Relaxed structures from a DFT study of interstitial Zr in Si (Fd-3m)

They can include metastable forms and reference structures, such as a clean host or a free molecule. Learned potentials proposed many of the starting structures, and made any amorphous part.

A periodic cell (Si256Zr, charge +1, net moment 3 μB), relaxed in DD-r2SCAN (8.5% exact exchange):
257
Lattice="-10.8755 10.8755 10.8755 10.8755 -10.8755 10.8755 10.8755 10.8755 -10.8755" pbc="T T T"
Si 8.15 8.151 -5.432
Si 9.512 4.07 -4.071
Si 6.792 6.793 -4.073
Si 12.219 6.774 -4.054
Si 9.497 9.498 -4.055
Si 6.773 12.22 -4.055
Si 10.874 2.714 -2.715
Si 16.311 2.718 -2.72
Si 8.156 5.436 -2.717
Si 13.596 5.426 -2.707
Si 5.435 8.157 -2.717
Si 10.872 8.151 -2.703
Si 2.713 10.875 -2.715
Si 8.15 10.873 -2.703
Si 5.425 13.597 -2.707
Si 9.516 1.357 -1.358
Si 6.799 4.077 -1.358
Si 12.23 4.072 -1.353
Si 4.076 6.8 -1.358
Si 9.512 6.791 -1.351
Si 1.356 9.516 -1.358
Si 6.79 9.513 -1.351
Si 4.071 12.231 -1.353
Si 2.789 2.79 -0.071
Si 10.875 0 0.002
Si 8.158 2.719 0
Si 13.591 2.717 0.003
Si 5.449 5.45 -0.003
Si 10.874 5.435 0.005
Si 2.718 8.159 0
Si 8.158 8.159 0.003
Si -0.001 10.875 0.002
Si 5.434 10.875 0.005
Si 2.716 13.592 0.002
Si 17.648 1.377 1.342
Si 1.455 1.455 1.263
Si 1.376 17.649 1.342
Si 9.517 -1.359 1.361
Si 14.947 -1.359 1.36
Si 6.802 1.359 1.36
Si 12.232 1.359 1.361
Si 4.101 4.102 1.375
Si 9.516 4.077 1.362
Si 14.944 4.085 1.357
Si 1.358 6.803 1.36
Si 6.802 6.803 1.364
Si 12.231 6.799 1.36
Si -1.36 9.518 1.361
Si 4.076 9.517 1.362
Si 9.516 9.517 1.362
Si 1.358 12.233 1.361
Si 6.798 12.232 1.36
Si -1.36 14.948 1.36
Si 4.084 14.945 1.357
Si 10.875 -2.717 2.719
Zr -0.001 0 2.719
Si 2.809 0 2.719
Si 8.16 0 2.719
Si 13.59 0 2.719
Si 18.941 0 2.719
Si 5.452 2.725 2.721
Si 10.875 2.717 2.719
Si 16.297 2.724 2.717
Si -0.001 2.809 2.719
Si 8.16 5.441 2.719
Si 13.589 5.441 2.719
Si 2.724 5.453 2.721
Si -0.001 8.16 2.719
Si 5.44 8.161 2.719
Si 10.875 8.158 2.719
Si -2.718 10.875 2.719
Si 2.716 10.876 2.719
Si 8.157 10.876 2.719
Si -0.001 13.591 2.719
Si 5.44 13.59 2.719
Si 2.724 16.298 2.717
Si -0.001 18.941 2.719
Si 9.516 -4.077 4.076
Si 6.802 -1.359 4.078
Si 12.232 -1.359 4.078
Si 17.648 -1.378 4.097
Si 4.101 1.377 4.096
Si 9.517 1.359 4.078
Si 14.947 1.359 4.078
Si 1.377 4.102 4.097
Si 6.805 4.085 4.081
Si 12.234 4.077 4.076
Si -1.36 6.803 4.078
Si 4.084 6.806 4.081
Si 9.518 6.799 4.078
Si -4.078 9.516 4.076
Si 1.358 9.518 4.078
Si 6.798 9.519 4.078
Si -1.36 12.233 4.078
Si 4.076 12.235 4.076
Si 1.358 14.948 4.078
Si -1.378 17.649 4.097
Si 1.455 -1.456 4.175
Si -1.457 1.455 4.175
Si 10.874 -5.435 5.433
Si 16.311 -5.439 5.437
Si 8.159 -2.719 5.438
Si 13.591 -2.717 5.436
Si 5.452 0.002 5.444
Si 10.875 0 5.437
Si 16.297 -0.002 5.444
Si 2.724 2.725 5.444
Si 8.159 2.717 5.436
Si 13.591 2.719 5.438
Si 5.438 5.439 5.437
Si 10.875 5.435 5.434
Si 0.001 5.453 5.444
Si -2.72 8.159 5.438
Si 2.716 8.159 5.436
Si 8.156 8.157 5.435
Si -5.436 10.875 5.434
Si -0.001 10.876 5.437
Si 5.434 10.876 5.433
Si -2.718 13.592 5.436
Si 2.718 13.592 5.438
Si -0.003 16.298 5.444
Si 2.789 -2.79 5.509
Si -0.001 0 5.529
Si -2.791 2.79 5.509
Si 9.512 -6.791 6.789
Si 6.799 -4.077 6.796
Si 12.23 -4.072 6.791
Si 9.516 -1.357 6.796
Si 14.944 -1.362 6.804
Si 4.101 -1.345 6.821
Si 1.376 1.377 6.821
Si 6.805 1.362 6.804
Si 12.234 1.357 6.796
Si -1.345 4.102 6.821
Si 4.082 4.083 6.802
Si 9.519 4.072 6.791
Si 14.95 4.077 6.796
Si -4.078 6.8 6.796
Si 1.361 6.806 6.804
Si 6.798 6.798 6.795
Si 12.237 6.791 6.789
Si -1.358 9.517 6.796
Si 4.071 9.52 6.791
Si 9.515 9.516 6.792
Si -4.073 12.231 6.791
Si 1.356 12.235 6.796
Si 6.79 12.238 6.789
Si 4.076 14.951 6.796
Si 13.596 -5.426 8.145
Si 8.153 5.426 8.145
Si 5.425 8.154 8.145
Si 10.877 8.151 8.142
Si 8.15 10.878 8.142
Si -5.427 13.597 8.145
Si 8.156 -5.436 8.155
Si 5.449 -2.722 8.169
Si 10.874 -2.714 8.154
Si 2.724 0.002 8.172
Si 8.16 0 8.16
Si 0.001 2.725 8.172
Si 5.438 2.718 8.158
Si 10.875 2.714 8.154
Si -2.723 5.45 8.169
Si 2.717 5.439 8.158
Si 13.593 5.436 8.155
Si -5.437 8.157 8.155
Si -0.001 8.161 8.16
Si -2.715 10.875 8.154
Si 2.713 10.876 8.154
Si 6.792 -6.793 9.512
Si 12.219 -6.774 9.493
Si 4.076 -4.077 9.519
Si 9.512 -4.07 9.51
Si 1.358 -1.359 9.522
Si 6.802 -1.356 9.523
Si -1.36 1.359 9.522
Si 4.084 1.362 9.525
Si 9.518 1.359 9.518
Si -4.078 4.077 9.519
Si 1.361 4.085 9.525
Si 6.798 4.076 9.518
Si 12.237 4.07 9.51
Si -6.793 6.793 9.512
Si -1.356 6.803 9.522
Si 4.075 6.798 9.518
Si 9.53 6.773 9.493
Si -4.071 9.513 9.51
Si 1.358 9.519 9.518
Si 6.773 9.531 9.493
Si -6.775 12.22 9.493
Si 4.069 12.238 9.51
Si 8.085 8.085 10.805
Si 8.15 -8.151 10.87
Si 5.435 -5.436 10.877
Si 10.872 -5.423 10.87
Si 2.718 -2.719 10.879
Si 8.158 -2.716 10.878
Si -0.001 0 10.88
Si 5.44 0 10.88
Si -2.72 2.719 10.879
Si 2.716 2.717 10.879
Si 8.156 2.716 10.876
Si -5.437 5.436 10.877
Si -0.001 5.441 10.88
Si 5.425 5.426 10.873
Si 10.877 5.422 10.87
Si -8.152 8.151 10.87
Si -2.717 8.159 10.878
Si 2.715 8.157 10.876
Si -5.423 10.873 10.87
Si 5.422 10.878 10.87
Si 9.419 9.42 12.139
Si 9.497 -6.774 12.217
Si 6.79 -4.07 12.232
Si 4.076 -1.357 12.236
Si 1.358 1.359 12.237
Si 6.798 1.359 12.238
Si -1.358 4.077 12.236
Si 4.071 4.072 12.239
Si -4.071 6.791 12.232
Si 1.358 6.799 12.238
Si -6.775 9.498 12.217
Si 6.773 6.774 12.25
Si 8.15 -5.423 13.593
Si 5.434 -2.714 13.594
Si 2.716 0 13.595
Si -0.001 2.717 13.595
Si 5.434 2.714 13.595
Si -2.715 5.435 13.594
Si 2.713 5.435 13.595
Si 8.15 5.422 13.597
Si -5.423 8.151 13.593
Si 5.422 8.151 13.597
Si 6.773 -6.774 14.939
Si -6.775 6.774 14.939
Si 4.071 -4.072 14.95
Si 1.358 -1.359 14.952
Si -1.36 1.359 14.952
Si 4.076 1.357 14.954
Si -4.073 4.072 14.95
Si 1.356 4.077 14.954
Si 6.79 4.07 14.957
Si 4.069 6.791 14.957
Si 5.425 -5.426 16.317
Si 2.716 -2.717 16.311
Si -0.001 0 16.31
Si -2.718 2.717 16.311
Si 2.718 2.719 16.311
Si -5.427 5.426 16.317
Si 4.084 -1.362 17.665
Si 1.358 1.359 17.667
Si 4.076 4.077 17.67
Si 2.724 -0.002 19.017
Si -0.003 2.725 19.017
Si 1.377 -1.378 20.368
Si -1.378 1.377 20.369
Si -0.001 0 21.661

A periodic cell (Si256Zr, net moment 2 μB), relaxed in DD-r2SCAN (8.5% exact exchange):
257
Lattice="-10.8755 10.8755 10.8755 10.8755 -10.8755 10.8755 10.8755 10.8755 -10.8755" pbc="T T T"
Si 9.504 6.785 -6.786
Si 6.785 9.505 -6.786
Si 5.436 5.436 -5.436
Si 13.654 8.089 -5.37
Si 8.153 8.154 -5.435
Si 10.869 10.87 -5.382
Si 8.089 13.655 -5.37
Si 9.513 4.072 -4.073
Si 6.795 6.795 -4.076
Si 12.218 6.773 -4.054
Si 4.072 9.513 -4.073
Si 9.504 9.505 -4.066
Si 6.772 12.219 -4.054
Si 10.874 2.716 -2.716
Si 16.311 2.72 -2.721
Si 8.155 5.436 -2.717
Si 13.595 5.425 -2.706
Si 5.436 8.155 -2.717
Si 10.87 8.154 -2.708
Si 2.715 10.874 -2.716
Si 8.153 10.87 -2.708
Si 5.425 13.595 -2.706
Si 2.719 16.312 -2.721
Si 9.516 1.357 -1.358
Si 14.949 1.362 -1.363
Si 6.798 4.077 -1.358
Si 12.232 4.071 -1.351
Si 4.076 6.798 -1.358
Si 9.513 6.792 -1.353
Si 1.357 9.516 -1.358
Si 6.792 9.513 -1.353
Si 4.07 12.232 -1.351
Si 1.361 14.949 -1.363
Si 2.77 2.77 -0.051
Si 10.875 0.001 0.002
Si 16.305 0.005 -0.001
Si 8.157 2.718 0.001
Si 13.593 2.715 0.004
Si 5.444 5.444 0
Si 10.874 5.435 0.003
Si 2.717 8.157 0.001
Si 8.156 8.156 0.003
Si 0.001 10.876 0.002
Si 5.435 10.874 0.003
Si 10.874 10.874 0.001
Si 2.715 13.593 0.004
Si 0.005 16.306 -0.001
Si 1.436 1.437 1.282
Si 9.517 -1.358 1.36
Si 14.952 -1.358 1.36
Si 6.799 1.359 1.36
Si 12.234 1.357 1.362
Si 17.666 1.368 1.351
Si 4.094 4.094 1.375
Si 9.516 4.077 1.362
Si 14.949 4.082 1.357
Si 1.358 6.799 1.36
Si 6.8 6.8 1.364
Si 12.233 6.799 1.359
Si -1.358 9.517 1.36
Si 4.077 9.516 1.362
Si 9.515 9.516 1.36
Si 1.357 12.235 1.362
Si 6.798 12.233 1.359
Si 4.082 14.95 1.357
Si -1.359 14.953 1.36
Si 1.368 17.666 1.351
Si 10.876 -2.717 2.718
Si 16.302 -2.722 2.724
Zr 0.007 0.008 2.711
Si 2.833 -0.018 2.737
Si 8.158 0 2.719
Si 13.593 -0.001 2.721
Si 18.976 -0.006 2.725
Si 5.451 2.726 2.725
Si 10.875 2.717 2.718
Si 16.305 2.72 2.714
Si -0.019 2.833 2.737
Si 8.162 5.442 2.721
Si 13.591 5.44 2.717
Si 2.726 5.452 2.725
Si -0.001 8.159 2.719
Si 5.441 8.162 2.721
Si 10.876 8.159 2.719
Si -2.717 10.876 2.718
Si 2.716 10.876 2.718
Si 8.158 10.877 2.719
Si -0.002 13.593 2.721
Si 5.439 13.592 2.717
Si -2.722 16.303 2.724
Si 2.72 16.306 2.714
Si -0.006 18.977 2.725
Si 9.516 -4.075 4.075
Si 6.797 -1.358 4.077
Si 12.234 -1.36 4.079
Si 4.104 1.378 4.098
Si 9.517 1.359 4.077
Si 14.952 1.359 4.077
Si 1.377 4.104 4.098
Si 6.807 4.086 4.081
Si 12.235 4.075 4.074
Si -1.359 6.798 4.077
Si 4.085 6.807 4.081
Si 9.519 6.8 4.079
Si -4.076 9.516 4.075
Si 1.359 9.517 4.077
Si 6.8 9.52 4.079
Si -1.36 12.234 4.079
Si 4.075 12.236 4.074
Si 1.358 14.953 4.077
Si 1.488 -1.438 4.157
Si -1.438 1.488 4.157
Si 10.874 -5.434 5.432
Si 8.157 -2.717 5.436
Si 13.592 -2.719 5.438
Si 5.451 0.006 5.446
Si 10.876 0.001 5.436
Si 16.302 -0.005 5.441
Si 2.724 2.725 5.441
Si 8.159 2.717 5.437
Si 13.594 2.718 5.436
Si 5.439 5.44 5.438
Si 10.877 5.432 5.431
Si 0.006 5.452 5.446
Si -2.717 8.157 5.436
Si 2.717 8.16 5.437
Si 8.158 8.159 5.438
Si -5.434 10.874 5.432
Si 0.001 10.876 5.436
Si 5.432 10.877 5.431
Si -2.72 13.592 5.438
Si 2.717 13.594 5.436
Si -0.006 16.303 5.441
Si 6.798 -4.076 6.796
Si 12.231 -4.075 6.794
Si 9.516 -1.356 6.794
Si 4.097 -1.345 6.817
Si 1.368 1.368 6.804
Si 6.807 1.361 6.806
Si 12.235 1.357 6.796
Si -1.346 4.098 6.817
Si 4.081 4.081 6.8
Si 9.52 4.073 6.792
Si 14.952 4.077 6.796
Si -4.077 6.799 6.796
Si 1.361 6.808 6.806
Si 6.799 6.799 6.796
Si 12.236 6.788 6.787
Si -1.356 9.516 6.794
Si 4.072 9.52 6.792
Si 9.517 9.517 6.797
Si -4.076 12.231 6.794
Si 1.357 12.236 6.796
Si 6.788 12.237 6.787
Si 4.077 14.952 6.796
Si 8.156 5.428 8.147
Si 10.881 8.149 8.143
Si 5.428 8.157 8.147
Si 8.149 10.882 8.143
Si 8.156 -5.436 8.155
Si 13.594 -5.431 8.15
Si 5.447 -2.719 8.166
Si 10.874 -2.713 8.153
Si 2.72 0.005 8.165
Si 8.163 0.002 8.162
Si 0.005 2.72 8.165
Si 5.439 2.72 8.158
Si 10.877 2.716 8.155
Si -2.719 5.447 8.166
Si 2.719 5.44 8.158
Si -5.436 8.156 8.155
Si 0.001 8.163 8.162
Si -2.714 10.874 8.153
Si 2.716 10.878 8.155
Si -5.432 13.595 8.15
Si 6.794 -6.795 9.514
Si 12.219 -6.781 9.5
Si 4.077 -4.077 9.518
Si 9.513 -4.068 9.509
Si 1.358 -1.358 9.517
Si 6.802 -1.355 9.522
Si -1.359 1.359 9.517
Si 4.082 1.362 9.521
Si 9.52 1.36 9.519
Si -4.077 4.077 9.518
Si 1.361 4.082 9.521
Si 6.798 4.077 9.518
Si -6.795 6.794 9.514
Si -1.356 6.803 9.522
Si 4.076 6.799 9.518
Si 9.53 6.778 9.497
Si -4.069 9.513 9.509
Si 1.36 9.521 9.519
Si 6.778 9.53 9.497
Si -6.782 12.219 9.5
Si 8.089 8.089 10.816
Si 10.857 10.857 10.761
Si 8.153 -8.151 10.87
Si 5.436 -5.436 10.875
Si 10.869 -5.424 10.868
Si 2.717 -2.717 10.876
Si 8.157 -2.716 10.878
Si 5.439 0.002 10.878
Si -2.718 2.718 10.876
Si 2.715 2.715 10.877
Si 8.158 2.719 10.877
Si -5.436 5.436 10.875
Si 0.002 5.44 10.878
Si 5.425 5.425 10.875
Si -8.151 8.153 10.87
Si -2.716 8.157 10.878
Si 2.718 8.158 10.877
Si -5.424 10.87 10.868
Si 9.437 9.438 12.106
Si 9.496 -6.771 12.217
Si 6.788 -4.068 12.233
Si 4.075 -1.355 12.234
Si 1.357 1.357 12.235
Si 6.798 1.36 12.237
Si -1.355 4.075 12.234
Si 4.07 4.071 12.238
Si -4.068 6.788 12.233
Si 1.36 6.799 12.237
Si -6.772 9.497 12.217
Si 6.772 6.773 12.252
Si 8.149 -5.424 13.588
Si 5.432 -2.712 13.593
Si 2.716 0.001 13.594
Si 0.001 2.717 13.594
Si 5.435 2.716 13.596
Si -2.713 5.433 13.593
Si 2.715 5.435 13.596
Si -5.424 8.149 13.588
Si 6.778 -6.778 14.94
Si 4.072 -4.073 14.95
Si -4.073 4.073 14.95
Si -6.778 6.778 14.94
Si 1.359 -1.358 14.953
Si -1.358 1.359 14.953
Si 4.077 1.357 14.954
Si 1.357 4.077 14.954
Si 6.792 4.072 14.957
Si 4.072 6.792 14.957
Si 5.428 -5.428 16.314
Si 2.717 -2.718 16.31
Si -0.001 0 16.312
Si -2.719 2.717 16.31
Si 2.717 2.718 16.313
Si -5.429 5.428 16.314
Si 4.085 -1.362 17.663
Si 1.358 1.359 17.671
Si -1.363 4.086 17.663
Si 4.076 4.077 17.672
Si 2.726 -0.006 19.018
Si -0.006 2.726 19.018
Si 1.377 -1.379 20.366
Si -1.379 1.378 20.366

A periodic cell (Si256Zr, charge +2, net moment 2 μB), relaxed in r2SCAN:
257
Lattice="-10.8885 10.8885 10.8885 10.8885 -10.8885 10.8885 10.8885 10.8885 -10.8885" pbc="T T T"
Si 8.288 10.89 -8.164
Si 6.918 9.474 -6.691
Si 8.236 8.085 -5.373
Si 5.445 10.89 -5.321
Si 6.786 6.779 -4.057
Si 12.251 6.806 -4.084
Si 9.547 9.542 -4.062
Si 4.097 14.992 -4.062
Si 4.058 9.503 -4.047
Si 6.832 12.277 -4.045
Si 5.443 2.72 -2.721
Si 10.886 2.721 -2.723
Si 2.722 5.443 -2.72
Si 8.17 5.431 -2.709
Si 13.611 5.446 -2.723
Si 5.443 8.158 -2.7
Si 10.897 8.161 -2.711
Si 2.713 10.889 -2.7
Si 8.174 10.888 -2.701
Si 5.442 13.62 -2.701
Si 2.716 16.343 -2.711
Si 4.083 1.36 -1.361
Si 9.518 1.365 -1.367
Si 1.363 4.081 -1.359
Si 6.799 4.077 -1.355
Si 12.242 4.09 -1.367
Si 9.524 6.807 -1.358
Si 6.804 9.527 -1.351
Si 4.082 12.25 -1.351
Si 1.361 14.97 -1.358
Si 4.078 6.797 -1.349
Si 1.351 9.523 -1.349
Si 5.443 0.001 0.001
Si 2.726 2.723 -0.001
Si 8.162 2.719 0.002
Si 13.603 2.73 -0.005
Si 5.444 5.44 0.006
Si 10.886 5.446 0.002
Si 0.009 5.454 -0.005
Si 2.721 8.166 0.004
Si 8.166 8.165 0.006
Si -0.005 10.89 0.006
Si 5.441 10.887 0.007
Si 2.72 13.612 0.006
Si 8.16 13.605 0.003
Si 0 16.331 0.002
Si 12.229 1.376 1.343
Si 17.807 1.475 1.308
Si 14.946 4.119 1.338
Si -1.327 20.392 1.338
Si 4.085 -1.362 1.36
Si 9.516 -1.361 1.362
Si 1.37 1.361 1.362
Si 6.801 1.361 1.362
Si -1.342 4.104 1.376
Si 4.083 4.082 1.364
Si 9.519 4.087 1.356
Si 1.363 6.809 1.367
Si 6.803 6.805 1.363
Si 12.24 6.816 1.357
Si -1.364 9.529 1.364
Si 4.081 9.526 1.364
Si 9.525 9.53 1.363
Si 1.36 12.248 1.363
Si 6.802 12.247 1.365
Si 4.085 14.97 1.363
Si 1.371 17.685 1.357
Si 5.443 -2.721 2.724
Si 2.727 -0.002 2.721
Si 8.158 0 2.723
Si 13.538 -0.025 2.698
Zr 16.325 -0.007 2.716
Si 0.02 2.731 2.722
Si 5.443 2.721 2.723
Si 10.871 2.724 2.724
Si 16.334 2.845 2.724
Si 2.727 5.448 2.722
Si 8.163 5.445 2.723
Si -2.714 5.465 2.722
Si 13.601 5.465 2.723
Si 0.003 8.173 2.722
Si 5.444 8.167 2.722
Si 10.884 8.172 2.724
Si -2.724 10.888 2.723
Si 2.722 10.89 2.722
Si 8.164 10.889 2.723
Si -0.001 13.608 2.723
Si 5.443 13.61 2.723
Si -2.721 16.316 2.724
Si 2.726 16.329 2.724
Si 0.02 19.047 2.723
Si 4.083 -4.084 4.083
Si 9.518 -4.09 4.088
Si 1.37 -1.361 4.084
Si 6.801 -1.361 4.084
Si 12.229 -1.38 4.099
Si -1.325 1.389 4.111
Si 4.085 1.358 4.081
Si 9.516 1.361 4.083
Si -4.057 4.121 4.111
Si 1.372 4.092 4.087
Si 6.804 4.082 4.081
Si 12.222 4.109 4.065
Si -1.354 6.817 4.087
Si 4.086 6.807 4.082
Si 9.52 6.81 4.079
Si 1.362 9.531 4.082
Si 6.804 9.528 4.081
Si -1.363 12.249 4.081
Si 4.083 12.249 4.081
Si 9.525 12.247 4.083
Si -4.085 14.962 4.083
Si 1.365 14.966 4.079
Si 6.802 14.971 4.083
Si -1.336 17.667 4.065
Si 14.917 1.475 4.197
Si 5.443 -5.444 5.442
Si 10.886 -5.446 5.444
Si 2.726 -2.723 5.446
Si 8.162 -2.721 5.442
Si 5.443 0 5.444
Si 10.871 0.001 5.447
Si 2.724 2.717 5.439
Si 8.16 2.723 5.446
Si 0.001 5.446 5.442
Si 5.443 5.442 5.44
Si 10.874 5.457 5.449
Si -2.729 8.169 5.439
Si 2.72 8.166 5.439
Si 8.162 8.168 5.441
Si -5.445 10.888 5.444
Si -0.003 10.888 5.44
Si 5.443 10.888 5.438
Si -2.722 13.605 5.446
Si 2.722 13.607 5.441
Si -5.445 16.316 5.447
Si 0.012 16.319 5.449
Si 13.603 -2.728 5.453
Si 0.02 -0.001 5.454
Si -2.712 2.733 5.456
Si 13.528 2.792 5.515
Si -5.446 5.465 5.454
Si 6.799 -4.078 6.8
Si 12.242 -4.09 6.813
Si 4.083 -1.359 6.804
Si 9.519 -1.366 6.809
Si 12.222 1.342 6.832
Si 1.372 1.364 6.814
Si 6.804 1.359 6.805
Si -1.353 4.093 6.815
Si 4.087 4.073 6.796
Si 9.523 4.082 6.804
Si -4.081 6.817 6.814
Si 1.362 6.807 6.801
Si 6.808 6.799 6.798
Si 12.25 6.808 6.804
Si -6.804 9.529 6.804
Si -1.372 9.533 6.796
Si 4.082 9.527 6.796
Si 9.53 9.522 6.799
Si -4.087 12.249 6.805
Si 6.804 12.249 6.796
Si 1.353 12.253 6.798
Si -1.364 14.969 6.804
Si 4.077 14.975 6.799
Si 2.714 5.424 8.147
Si -0.021 8.159 8.147
Si 5.441 8.162 8.149
Si 2.716 10.887 8.149
Si 8.17 -5.431 8.154
Si 5.444 -2.717 8.163
Si 10.886 -2.721 8.168
Si 2.727 -0.001 8.171
Si 8.163 0 8.167
Si 0.001 2.719 8.169
Si 5.443 2.718 8.165
Si 10.874 2.727 8.18
Si -2.726 5.446 8.169
Si 8.164 5.443 8.166
Si -5.446 8.173 8.171
Si 10.889 8.168 8.166
Si -8.162 10.89 8.163
Si -2.728 10.888 8.165
Si 8.167 10.889 8.151
Si 5.444 13.613 8.151
Si 6.786 -6.78 9.502
Si 4.078 -4.072 9.52
Si 9.524 -4.08 9.529
Si 1.363 -1.356 9.531
Si 6.803 -1.36 9.528
Si -1.354 1.364 9.54
Si 4.086 1.36 9.53
Si 9.52 1.356 9.533
Si -4.081 4.092 9.54
Si 1.362 4.078 9.53
Si 6.808 4.075 9.522
Si -6.801 6.809 9.531
Si -1.367 6.807 9.53
Si 4.1 6.771 9.493
Si 9.533 6.799 9.522
Si -9.517 9.523 9.52
Si -4.086 9.531 9.53
Si 1.325 9.545 9.493
Si 6.82 9.509 9.509
Si 4.063 12.265 9.509
Si 8.236 -8.096 10.808
Si 2.615 8.061 10.783
Si 5.418 10.864 10.818
Si 5.443 -5.423 10.881
Si 2.721 -2.718 10.889
Si 8.166 -2.717 10.888
Si 0.003 -0.001 10.895
Si 5.444 -0.001 10.89
Si 2.72 2.716 10.889
Si 8.162 2.718 10.89
Si -5.446 5.448 10.895
Si -0.021 5.424 10.882
Si 5.441 5.426 10.884
Si -8.164 8.166 10.889
Si -2.73 8.166 10.888
Si 8.173 8.16 10.883
Si -10.868 10.889 10.881
Si -0.019 10.887 10.884
Si 3.952 9.397 12.121
Si 4.081 -1.358 12.249
Si 9.53 4.076 12.245
Si 6.82 6.786 12.232
Si 6.804 -4.074 12.25
Si 1.362 1.36 12.254
Si 6.804 1.358 12.251
Si -1.372 4.073 12.255
Si 4.082 4.073 12.25
Si -4.086 6.807 12.254
Si 1.325 6.771 12.267
Si 5.441 -2.716 13.609
Si 2.722 -0.001 13.612
Si -0.003 2.718 13.611
Si 5.443 2.715 13.611
Si -2.728 5.442 13.611
Si 2.716 5.426 13.609
Si 5.418 8.095 13.587
Si -0.019 8.161 13.609
Si 4.082 -4.073 14.972
Si 1.36 -1.36 14.971
Si 6.802 -1.358 14.97
Si 4.083 1.358 14.972
Si 1.353 4.075 14.976
Si 4.063 6.786 14.988
Si 2.72 -2.717 16.334
Si -0.001 0 16.331
Si -2.722 2.723 16.328
Si 2.722 2.718 16.33
Si 1.365 1.356 17.688
Si -1.364 4.082 17.691
Si 4.077 4.076 17.698
Si 0.012 2.727 19.042
Si -1.336 1.342 20.39
